Relaxed point defects in Sr2SeBr2 (P-3m1)

Each is one defect in a periodic cell, named by the atoms that it adds and removes. Nearby atoms may have rearranged, and its site needn't be the most stable one. Unless it was free, the lattice is the bulk crystal's, which may come from another functional.

Bi in place of one Sr atom (BiBr20Se10Sr19, charge -1), relaxed in r2SCAN+rVV10:
50
Lattice="11.2319 -3.8909 0 6.7392 3.8909 -9.6295 4.4928 7.7817 9.6295" pbc="T T T"
Sr 8.987 2.641 -7.822
Sr 13.563 2.56 -7.679
Br 8.832 5.362 -6.559
Br 11.151 1.281 -6.277
Br 15.048 0.915 -5.663
Br 18.201 2.706 -3.454
Br 11.277 6.472 -3.423
Br 15.786 6.551 -3.354
Br 11.28 -1.275 -3.288
Br 4.434 2.306 -3.302
Br 9.116 2.517 -3.266
Br 13.222 2.752 -3.291
Sr 15.764 1.327 -2.301
Sr 11.241 9.054 -1.872
Sr 6.737 1.294 -1.797
Sr 9.074 5.165 -1.792
Sr 18.028 5.227 -1.77
Sr 13.515 5.251 -1.751
Sr 11.329 1.185 -1.5
Sr 2.18 1.433 -1.469
Se 13.97 0.285 -0.191
Se 6.829 3.896 -0.1
Se 15.787 3.943 -0.099
Se 22.345 7.648 -0.06
Se 8.84 -0.038 -0.036
Se 9.047 7.816 -0.01
Se 13.47 7.833 0.005
Se 18.008 7.83 0.008
Se 4.544 -0.003 0.09
Se 11.284 3.939 0.064
Bi 10.898 -1.508 1.34
Sr 6.766 6.48 1.633
Sr 13.599 2.58 1.746
Sr 4.557 2.683 1.728
Sr 9.027 2.613 1.781
Sr 11.242 6.525 1.815
Sr 15.766 6.498 1.755
Sr 20.213 6.608 1.922
Br 11.284 1.075 3.062
Br 17.94 5.094 3.302
Br 8.955 5.213 3.34
Br 13.523 5.203 3.342
Br 6.783 1.362 3.366
Br 4.62 5.24 3.384
Br 11.256 9.122 3.399
Br 13.479 2.586 6.172
Br 11.206 6.484 6.22
Br 6.758 6.645 6.393
Sr 13.445 5.174 7.744
Sr 8.985 5.26 7.891

Bi in place of one Sr atom (BiBr20Se10Sr19, charge -3), loosely relaxed in r2SCAN+rVV10:
50
Lattice="11.2319 -3.8909 0 6.7392 3.8909 -9.6295 4.4928 7.7817 9.6295" pbc="T T T"
Sr 8.982 2.611 -7.712
Sr 13.736 2.59 -7.727
Br 8.741 5.485 -6.794
Br 11.295 1.244 -6.319
Br 15.268 0.89 -5.761
Br 18.205 2.688 -3.509
Br 9.084 2.591 -3.438
Br 11.265 6.382 -3.41
Br 11.271 -1.351 -3.269
Br 4.102 2.322 -3.29
Br 13.248 2.704 -3.33
Br 15.576 6.602 -3.22
Sr 15.773 1.325 -2.267
Sr 6.561 1.311 -2.113
Sr 18.043 5.293 -1.936
Sr 9.029 5.13 -1.795
Sr 11.315 8.971 -1.821
Sr 13.462 5.168 -1.669
Sr 11.253 1.159 -1.537
Sr 2.012 1.378 -1.217
Se 8.489 0.274 -0.287
Se 13.969 0.265 -0.216
Se 6.762 3.874 -0.214
Se 15.796 3.91 -0.159
Se 11.229 3.898 0.041
Se 9.004 7.734 -0.045
Se 4.535 -0.021 0.095
Se 13.493 7.739 0.09
Se 18.029 7.762 0.06
Se 11.225 11.194 0.076
Bi 10.543 -0.739 1.213
Sr 6.696 6.41 1.546
Sr 4.582 2.652 1.659
Sr 15.791 6.425 1.736
Sr 9.129 2.431 1.826
Sr 13.374 2.402 1.824
Sr 11.214 6.425 1.836
Sr 20.236 6.464 1.897
Br 17.935 4.99 3.281
Br 8.848 5.181 3.278
Br 13.569 5.153 3.282
Br 6.75 1.357 3.373
Br 4.566 5.195 3.364
Br 11.218 8.971 3.515
Br 11.275 2.135 3.913
Br 11.307 6.271 6.306
Br 13.692 2.767 6.41
Br 6.802 6.624 6.453
Sr 9.008 5.258 7.997
Sr 13.656 5.251 8.209

Bi in place of one Sr atom (BiBr20Se10Sr19, charge -2, atomic moments summing to 0.6 μB), loosely relaxed in r2SCAN+rVV10:
50
Lattice="11.2319 -3.8909 0 6.7392 3.8909 -9.6295 4.4928 7.7817 9.6295" pbc="T T T"
Sr 13.448 2.549 -7.728
Sr 8.907 2.587 -7.741
Br 8.96 5.254 -6.411
Br 15.707 1.255 -6.294
Br 11.173 1.195 -6.244
Br 18.086 2.672 -3.46
Br 4.265 2.515 -3.354
Br 8.949 2.558 -3.375
Br 13.428 2.598 -3.381
Br 11.237 6.377 -3.401
Br 11.22 -1.346 -3.32
Br 15.576 6.565 -3.238
Sr 15.824 1.336 -1.984
Sr 6.572 1.286 -1.896
Sr 18.004 5.275 -1.902
Sr 11.211 1.268 -1.78
Sr 8.971 5.158 -1.801
Sr 11.277 8.974 -1.827
Sr 13.451 5.147 -1.727
Sr 2.065 1.317 -1.455
Se 8.581 0.112 -0.052
Se 13.861 0.124 -0.097
Se 6.748 3.86 -0.076
Se 15.74 3.88 -0.089
Se 11.207 3.887 -0.035
Se 8.957 7.734 -0.044
Se 13.472 7.727 0.042
Se 17.963 7.753 0.049
Se 11.215 11.275 0.026
Se 4.463 -0.025 0.082
Bi 11.22 -0.542 0.955
Sr 6.687 6.44 1.662
Sr 15.729 6.42 1.734
Sr 9.114 2.48 1.82
Sr 13.351 2.461 1.822
Sr 4.551 2.583 1.826
Sr 11.197 6.423 1.786
Sr 20.222 6.447 1.842
Br 17.921 5.083 3.315
Br 8.873 5.193 3.3
Br 13.51 5.174 3.291
Br 6.793 1.302 3.4
Br 4.498 5.206 3.383
Br 11.174 8.945 3.455
Br 11.23 2.142 3.885
Br 13.63 2.747 6.41
Br 11.314 6.347 6.362
Br 6.785 6.576 6.369
Sr 8.982 5.226 7.945
Sr 13.624 5.23 8.175

Bi in place of one Sr atom (BiBr38Se19Sr37, charge +1), relaxed in r2SCAN+rVV10:
95
Lattice="2.2464 -11.6726 -9.6295 -8.9856 -7.7817 9.6295 -15.7247 3.8909 0" pbc="T T T"
Sr -6.726 -9.089 -7.856
Sr -0.013 -12.949 -7.829
Sr -11.215 -9.061 -7.826
Sr -2.237 -9.105 -7.825
Br 0.179 -10.273 -6.356
Br -11.423 -6.384 -6.355
Br -8.981 -10.35 -6.273
Br -4.479 -10.384 -6.273
Br -13.479 -10.332 -6.284
Br -6.743 -6.51 -6.263
Br -9.019 -12.956 -3.366
Br -4.437 -12.961 -3.358
Br -17.934 -12.918 -3.364
Br -13.483 -12.946 -3.365
Br -15.712 -9.062 -3.367
Br -11.238 -9.071 -3.36
Br -2.221 -9.1 -3.362
Br -9.009 -5.217 -3.377
Br -4.481 -5.202 -3.357
Br 0.022 -5.21 -3.385
Br -11.262 -1.308 -3.376
Br -6.734 -9.101 -3.345
Br -13.49 -5.199 -3.323
Sr -6.731 -14.209 -1.878
Sr -15.711 -14.26 -1.781
Sr -11.264 -14.237 -1.801
Sr -13.475 -10.367 -1.769
Sr -8.992 -10.364 -1.772
Sr -4.477 -10.366 -1.77
Sr -17.923 -10.346 -1.781
Sr -15.719 -6.487 -1.751
Sr -11.243 -6.487 -1.763
Sr -6.742 -6.49 -1.792
Sr -2.235 -6.494 -1.788
Sr -13.479 -2.609 -1.765
Sr -8.998 -2.61 -1.805
Sr -4.499 -2.606 -1.793
Sr 0.003 -2.644 -1.808
Se -6.737 -19.343 -0.023
Se -13.447 -15.567 0.002
Se -8.891 -15.616 -0.015
Se -17.986 -15.549 -0.006
Se -20.307 -11.724 -0.002
Se -15.743 -11.683 0.021
Se -11.218 -11.699 0.02
Se -6.736 -11.699 0.01
Se -17.986 -7.807 0.03
Se -13.481 -7.798 0.027
Se -8.986 -7.783 0.014
Se -4.485 -7.777 0.005
Se -15.729 -3.885 0.018
Se -11.227 -3.885 0.013
Se -6.74 -3.891 -0.006
Se -2.231 -3.863 0.001
Se -13.487 0.03 0.005
Se -8.987 0.001 -0.016
Se -4.468 0.017 -0.016
Bi -22.464 -12.973 1.438
Sr -17.973 -13.001 1.826
Sr -13.473 -12.983 1.809
Sr -8.964 -12.969 1.821
Sr -20.24 -9.073 1.834
Sr -15.725 -9.087 1.821
Sr -11.228 -9.085 1.808
Sr -6.733 -9.064 1.788
Sr -17.971 -5.181 1.808
Sr -13.476 -5.186 1.803
Sr -8.983 -5.179 1.8
Sr -4.489 -5.177 1.791
Sr -15.724 -1.284 1.802
Sr -11.229 -1.289 1.79
Sr -6.744 -1.299 1.767
Br -22.469 -10.599 3.279
Br -11.205 -14.295 3.352
Br -17.998 -10.402 3.359
Br -13.473 -10.395 3.369
Br -8.963 -10.389 3.368
Br -20.229 -6.487 3.376
Br -15.726 -6.486 3.368
Br -11.227 -6.488 3.378
Br -6.728 -6.476 3.376
Br -17.968 -2.578 3.367
Br -13.475 -2.579 3.357
Br -8.977 -2.573 3.37
Br -4.489 -2.564 3.357
Br -15.728 -9.082 6.267
Br -11.213 -9.119 6.254
Br -22.483 -5.214 6.261
Br -17.977 -5.173 6.275
Br -8.978 -5.17 6.258
Br -13.503 -5.143 6.253
Sr -11.269 -6.503 7.726
Sr -22.416 -2.605 7.74
Sr -20.217 -6.494 7.833
Sr -15.731 -6.487 7.829

Bi in place of one Sr atom (BiBr38Se19Sr37, atomic moments summing to 0.7 μB), relaxed in r2SCAN+rVV10:
95
Lattice="2.2464 -11.6726 -9.6295 -8.9856 -7.7817 9.6295 -15.7247 3.8909 0" pbc="T T T"
Se 2.185 -11.657 -9.605
Sr -11.226 -9.053 -7.788
Sr -6.749 -9.071 -7.827
Sr -0.039 -12.963 -7.747
Sr -2.256 -9.117 -7.749
Br -11.374 -6.361 -6.404
Br -13.462 -10.399 -6.274
Br -6.737 -6.473 -6.262
Br -8.991 -10.384 -6.248
Br -4.55 -10.391 -6.245
Br -0.307 -10.55 -6.02
Br -17.942 -13.022 -3.373
Br -13.467 -12.986 -3.366
Br -4.503 -12.948 -3.372
Br -15.589 -9.112 -3.39
Br -11.191 -9.062 -3.385
Br -6.74 -9.068 -3.356
Br -8.977 -5.178 -3.378
Br -4.491 -5.163 -3.359
Br 0.025 -5.18 -3.384
Br -13.427 -5.143 -3.385
Br -11.236 -1.273 -3.375
Br -8.955 -13.021 -3.306
Br -2.305 -9.012 -3.34
Sr -17.886 -10.348 -1.894
Sr -15.707 -6.463 -1.912
Sr -15.711 -14.268 -1.762
Sr -11.254 -14.268 -1.779
Sr -13.414 -10.39 -1.782
Sr -8.962 -10.386 -1.789
Sr -4.494 -10.371 -1.784
Sr -11.217 -6.471 -1.801
Sr -6.732 -6.478 -1.79
Sr -2.244 -6.451 -1.779
Sr -13.461 -2.58 -1.789
Sr -8.984 -2.582 -1.798
Sr -4.501 -2.592 -1.758
Sr -0.004 -2.617 -1.788
Sr -6.666 -14.285 -1.73
Sr -20.195 -14.202 -1.725
Se -20.009 -11.558 -0.086
Se -17.928 -7.754 -0.061
Se -17.977 -15.555 0.03
Se -13.464 -15.568 0.033
Se -8.998 -15.625 0.021
Se -15.677 -11.669 -0.016
Se -11.188 -11.694 0.012
Se -6.728 -11.677 0.019
Se -13.46 -7.767 -0.046
Se -8.976 -7.779 -0.007
Se -4.49 -7.772 -0.002
Se -15.71 -3.882 -0.041
Se -11.218 -3.877 -0.009
Se -6.746 -3.891 0.005
Se -2.246 -3.873 0.019
Se -13.483 0.029 0.007
Se -8.998 0.002 0.008
Se -4.494 -0.003 0.022
Bi -6.885 -16.942 1.471
Sr -15.701 -9.057 1.725
Sr -17.946 -5.191 1.742
Sr -13.478 -5.187 1.741
Sr -13.466 -12.96 1.802
Sr -8.944 -12.97 1.832
Sr -17.958 -12.919 1.789
Sr -20.161 -9.085 1.763
Sr -11.224 -9.068 1.764
Sr -6.723 -9.073 1.79
Sr -8.988 -5.187 1.788
Sr -4.494 -5.208 1.795
Sr -15.72 -1.305 1.773
Sr -11.236 -1.296 1.79
Sr -6.757 -1.304 1.806
Br -22.412 -10.549 3.215
Br -13.469 -10.344 3.339
Br -20.188 -6.48 3.342
Br -15.709 -6.479 3.329
Br -17.951 -2.612 3.342
Br -13.48 -2.607 3.343
Br -11.209 -14.251 3.368
Br -8.979 -10.36 3.363
Br -17.91 -10.326 3.366
Br -11.246 -6.481 3.351
Br -6.75 -6.487 3.368
Br -9.005 -2.604 3.371
Br -4.539 -2.645 3.387
Br -15.711 -9.06 6.285
Br -11.233 -9.113 6.268
Br -17.965 -5.185 6.287
Br -13.509 -5.177 6.268
Br -8.994 -5.2 6.318
Br -22.486 -5.138 6.318
Sr -11.286 -6.516 7.795
Sr -20.224 -6.464 7.851
Sr -15.734 -6.481 7.879

Bi in place of one Sr atom (BiBr20Se10Sr19, charge +1), relaxed in HSE06:
50
Lattice="11.2319 -3.8909 0 6.7392 3.8909 -9.6295 4.4928 7.7817 9.6295" pbc="T T T"
Sr 9.005 2.622 -7.854
Sr 13.497 2.58 -7.856
Br 15.903 1.414 -6.4
Br 8.802 5.291 -6.403
Br 11.24 1.34 -6.279
Br 11.242 -1.272 -3.371
Br 8.963 2.642 -3.354
Br 4.524 2.686 -3.366
Br 11.232 6.422 -3.356
Br 13.564 2.595 -3.348
Br 17.997 2.596 -3.301
Br 15.752 6.47 -3.34
Sr 2.292 1.295 -1.898
Sr 11.248 1.359 -1.88
Sr 6.721 1.348 -1.799
Sr 13.5 5.187 -1.759
Sr 11.228 9.011 -1.829
Sr 15.78 1.339 -1.737
Sr 8.988 5.198 -1.722
Sr 17.968 5.179 -1.739
Se 11.237 -3.756 -0.032
Se 9.094 -0.054 -0.016
Se 13.378 -0.058 0.003
Se 4.502 0.024 -0.019
Se 6.74 3.874 0.048
Se 11.244 3.87 0.02
Se 9.004 7.81 0.029
Se 13.474 7.81 -0.001
Se 17.991 7.802 -0.007
Se 15.718 3.883 0.056
Bi 11.234 -1.292 1.429
Sr 4.495 2.567 1.822
Sr 9.013 2.589 1.825
Sr 13.456 2.6 1.838
Sr 6.751 6.494 1.843
Sr 11.241 6.506 1.798
Sr 15.721 6.504 1.803
Sr 20.216 6.518 1.793
Br 11.231 1.072 3.257
Br 6.752 1.266 3.339
Br 4.475 5.166 3.348
Br 11.244 9.128 3.322
Br 9.014 5.176 3.366
Br 13.47 5.197 3.374
Br 17.985 5.229 3.364
Br 13.471 2.544 6.266
Br 6.726 6.456 6.268
Br 11.204 6.551 6.272
Sr 13.443 5.175 7.721
Sr 8.989 5.183 7.839

Bi in place of one Sr atom (BiBr20Se10Sr19, atomic moments summing to 0.7 μB), relaxed in HSE06:
50
Lattice="11.2319 -3.8909 0 6.7392 3.8909 -9.6295 4.4928 7.7817 9.6295" pbc="T T T"
Se 17.904 0.041 -9.605
Sr 8.988 2.631 -7.815
Sr 13.472 2.561 -7.744
Br 8.865 5.326 -6.46
Br 11.168 1.269 -6.266
Br 15.436 1.122 -6.048
Br 13.428 2.674 -3.358
Br 18.115 2.666 -3.399
Br 11.256 6.492 -3.375
Br 15.761 6.524 -3.355
Br 11.242 -1.295 -3.29
Br 4.521 2.505 -3.35
Br 9.032 2.562 -3.303
Sr 15.804 1.344 -1.989
Sr 6.74 1.301 -1.772
Sr 9.032 5.188 -1.781
Sr 13.503 5.221 -1.782
Sr 17.998 5.212 -1.78
Sr 11.232 9.061 -1.805
Sr 11.306 1.292 -1.725
Sr 2.269 1.363 -1.701
Se 13.712 0.136 -0.131
Se 15.759 3.912 -0.058
Se 8.988 -0.069 0.031
Se 4.516 0.005 0.041
Se 6.794 3.891 -0.045
Se 11.258 3.904 0.014
Se 9.016 7.808 0
Se 13.469 7.819 0.001
Se 17.981 7.802 0.004
Bi 11.105 -1.365 1.459
Sr 13.54 2.579 1.738
Sr 4.516 2.656 1.741
Sr 6.749 6.482 1.713
Sr 9.023 2.608 1.802
Sr 11.242 6.499 1.787
Sr 15.727 6.481 1.758
Sr 20.173 6.495 1.864
Br 11.276 1.129 3.171
Br 6.746 1.337 3.327
Br 17.915 5.133 3.339
Br 8.977 5.207 3.336
Br 13.487 5.175 3.327
Br 11.243 9.091 3.348
Br 4.544 5.219 3.35
Br 13.498 2.59 6.247
Br 11.219 6.506 6.272
Br 6.736 6.55 6.35
Sr 13.435 5.169 7.791
Sr 8.985 5.218 7.872

Bi in place of one Sr atom (BiBr20Se10Sr19, charge -1), loosely relaxed in HSE06:
50
Lattice="11.2319 -3.8909 0 6.7392 3.8909 -9.6295 4.4928 7.7817 9.6295" pbc="T T T"
Sr 8.989 2.638 -7.825
Sr 13.56 2.554 -7.685
Br 8.835 5.359 -6.579
Br 11.155 1.276 -6.291
Br 15.042 0.911 -5.673
Br 18.197 2.701 -3.432
Br 11.281 6.479 -3.399
Br 11.277 -1.276 -3.269
Br 4.437 2.32 -3.298
Br 13.235 2.741 -3.293
Br 15.779 6.556 -3.328
Br 9.112 2.511 -3.242
Sr 15.765 1.329 -2.283
Sr 11.24 9.059 -1.857
Sr 6.738 1.289 -1.784
Sr 9.073 5.163 -1.784
Sr 18.024 5.226 -1.764
Sr 13.513 5.241 -1.745
Sr 11.333 1.184 -1.5
Sr 2.181 1.436 -1.465
Se 13.959 0.28 -0.189
Se 6.832 3.891 -0.1
Se 15.783 3.948 -0.099
Se 8.857 -0.051 -0.025
Se 22.341 7.665 -0.048
Se 9.046 7.818 -0.009
Se 13.471 7.829 -0.001
Se 18.01 7.829 0.005
Se 4.544 -0.001 0.098
Se 11.28 3.936 0.069
Bi 10.952 -1.479 1.295
Sr 6.758 6.475 1.623
Sr 13.597 2.579 1.738
Sr 4.555 2.686 1.721
Sr 15.766 6.495 1.748
Sr 9.019 2.615 1.775
Sr 11.242 6.526 1.808
Sr 20.205 6.607 1.918
Br 11.276 1.081 3.031
Br 6.777 1.359 3.348
Br 17.939 5.094 3.283
Br 8.957 5.215 3.319
Br 13.52 5.2 3.323
Br 4.612 5.237 3.367
Br 11.251 9.123 3.381
Br 13.482 2.587 6.194
Br 11.209 6.484 6.232
Br 6.754 6.642 6.418
Sr 13.444 5.174 7.746
Sr 8.989 5.267 7.901

Bi in place of one Sr atom (BiBr20Se10Sr19, charge -2, atomic moments summing to 0.6 μB), relaxed in HSE06:
50
Lattice="11.2319 -3.8909 0 6.7392 3.8909 -9.6295 4.4928 7.7817 9.6295" pbc="T T T"
Sr 8.91 2.591 -7.742
Sr 13.446 2.552 -7.733
Br 8.976 5.251 -6.417
Br 11.177 1.195 -6.256
Br 15.705 1.26 -6.319
Br 8.938 2.558 -3.368
Br 13.435 2.603 -3.377
Br 18.079 2.668 -3.436
Br 11.242 6.379 -3.384
Br 11.222 -1.337 -3.317
Br 4.268 2.52 -3.343
Br 15.59 6.562 -3.233
Sr 15.816 1.334 -1.973
Sr 6.572 1.285 -1.886
Sr 18.006 5.272 -1.891
Sr 11.209 1.279 -1.79
Sr 8.972 5.155 -1.795
Sr 11.275 8.982 -1.82
Sr 13.457 5.149 -1.72
Sr 2.062 1.317 -1.454
Se 13.844 0.123 -0.092
Se 6.745 3.861 -0.081
Se 15.739 3.874 -0.089
Se 8.595 0.106 -0.046
Se 11.209 3.888 -0.036
Se 8.959 7.733 -0.046
Se 13.469 7.728 0.045
Se 17.966 7.754 0.049
Se 11.218 11.283 0.033
Se 4.461 -0.023 0.083
Bi 11.222 -0.545 0.957
Sr 6.69 6.44 1.65
Sr 15.729 6.416 1.729
Sr 9.114 2.478 1.817
Sr 13.34 2.457 1.822
Sr 4.548 2.583 1.815
Sr 11.194 6.427 1.781
Sr 20.224 6.446 1.837
Br 17.927 5.082 3.303
Br 8.875 5.189 3.282
Br 13.504 5.168 3.273
Br 6.785 1.302 3.396
Br 4.499 5.206 3.36
Br 11.177 8.95 3.448
Br 11.225 2.119 3.877
Br 13.617 2.743 6.41
Br 11.309 6.352 6.383
Br 6.788 6.575 6.385
Sr 8.981 5.226 7.955
Sr 13.63 5.229 8.174

Bi in place of one Sr atom (BiBr20Se10Sr19, charge -3), relaxed in HSE06:
50
Lattice="11.2319 -3.8909 0 6.7392 3.8909 -9.6295 4.4928 7.7817 9.6295" pbc="T T T"
Sr 8.989 2.61 -7.708
Sr 13.74 2.586 -7.73
Br 8.762 5.474 -6.812
Br 11.302 1.243 -6.334
Br 15.266 0.886 -5.757
Br 18.192 2.692 -3.483
Br 9.072 2.581 -3.424
Br 11.273 6.382 -3.393
Br 11.27 -1.352 -3.258
Br 4.1 2.331 -3.304
Br 13.261 2.698 -3.333
Br 15.597 6.598 -3.219
Sr 15.762 1.319 -2.25
Sr 6.556 1.315 -2.111
Sr 18.045 5.29 -1.916
Sr 9.029 5.125 -1.792
Sr 11.31 8.98 -1.809
Sr 13.473 5.165 -1.671
Sr 11.254 1.154 -1.546
Sr 2.013 1.387 -1.221
Se 8.497 0.28 -0.29
Se 13.938 0.269 -0.194
Se 6.762 3.87 -0.221
Se 15.795 3.91 -0.162
Se 11.233 3.892 0.047
Se 9.007 7.729 -0.046
Se 4.533 -0.021 0.105
Se 13.487 7.736 0.093
Se 18.031 7.764 0.057
Se 11.235 11.215 0.097
Bi 10.541 -0.724 1.213
Sr 6.693 6.407 1.53
Sr 4.583 2.655 1.649
Sr 15.795 6.424 1.729
Sr 9.119 2.429 1.825
Sr 13.386 2.411 1.824
Sr 11.209 6.429 1.836
Sr 20.232 6.461 1.894
Br 8.845 5.178 3.25
Br 17.937 4.984 3.272
Br 4.565 5.195 3.341
Br 13.566 5.154 3.256
Br 6.742 1.349 3.367
Br 11.222 8.977 3.509
Br 11.28 2.136 3.882
Br 11.302 6.28 6.327
Br 13.673 2.759 6.411
Br 6.801 6.623 6.475
Sr 9.005 5.26 8.005
Sr 13.662 5.249 8.209
